Relaxed crystal structures

Mn2Fe3Sb4 (C2/m), relaxed in r2SCAN:
{"group": "I2/m", "cell": {"a": 10.238, "b": 3.936, "c": 8.57, "beta": 88.05}, "sites": [["Fe", "2a", 0, 0, 0], ["Mn", "4i", 0.3132, 0, 0.3713], ["Fe", "4i", 0.4324, 0, 0.6598], ["Sb", "4i", 0.0567, 0, 0.3074], ["Sb", "4i", 0.7498, 0, 0.0893]]}

Fe4CoGa4 (I4/mmm), relaxed in r2SCAN:
{"group": "I4/mmm", "cell": {"a": 7.814, "c": 3.805}, "sites": [["Fe", "8h", 0.335, 0.335, 0], ["Co", "2a", 0, 0, 0], ["Ga", "8i", 0.3125, 0, 0]]}

Fe4CoZn4 (I4/mmm), relaxed in r2SCAN:
{"group": "I4/mmm", "cell": {"a": 7.989, "c": 3.504}, "sites": [["Co", "2a", 0, 0, 0], ["Fe", "8h", 0.3361, 0.3361, 0], ["Zn", "8i", 0.3283, 0, 0]]}

Fe9Co4Zn12 (I4/mmm), relaxed in r2SCAN:
{"group": "I4/mmm", "cell": {"a": 14.705, "c": 2.917}, "sites": [["Fe", "2a", 0, 0, 0], ["Co", "8h", 0.4008, 0.4008, 0], ["Fe", "8i", 0.1891, 0, 0], ["Fe", "8h", 0.1999, 0.1999, 0], ["Zn", "16l", 0.206, 0.3999, 0], ["Zn", "8i", 0.3971, 0, 0]]}

Fe9Ni8Te4 (P4/m), relaxed in r2SCAN:
{"group": "P4/m", "cell": {"a": 9.193, "c": 3.753}, "sites": [["Fe", "1d", 0.5, 0.5, 0.5], ["Fe", "4k", 0.4301, 0.1141, 0.5], ["Fe", "4k", 0.2724, 0.3576, 0.5], ["Ni", "4j", 0.3975, 0.9177, 0], ["Ni", "4j", 0.4608, 0.3125, 0], ["Te", "4j", 0.2221, 0.1502, 0]]}

FeCoSb (I4/m), relaxed in r2SCAN:
{"group": "I4/m", "cell": {"a": 10.778, "c": 3.705}, "sites": [["Fe", "8h", 0.2931, 0.17, 0], ["Co", "8h", 0.1102, 0.4804, 0], ["Sb", "8h", 0.0598, 0.2303, 0]]}

Mn2Fe3Sb4 (P42/m), relaxed in r2SCAN:
{"group": "P4_2/m", "cell": {"a": 9.643, "c": 3.863}, "sites": [["Fe", "2c", 0, 0.5, 0], ["Mn", "4j", 0.3138, 0.8959, 0], ["Fe", "4j", 0.5785, 0.8478, 0], ["Sb", "4j", 0.0724, 0.769, 0], ["Sb", "4j", 0.2782, 0.4205, 0]]}

Mn2Fe3Sb4 (P42/m), relaxed in PBEsol:
{"group": "P4_2/m", "cell": {"a": 9.198, "c": 3.744}, "sites": [["Fe", "2c", 0, 0.5, 0], ["Mn", "4j", 0.3387, 0.925, 0], ["Fe", "4j", 0.5811, 0.8212, 0], ["Sb", "4j", 0.0981, 0.7702, 0], ["Sb", "4j", 0.2781, 0.4196, 0]]}
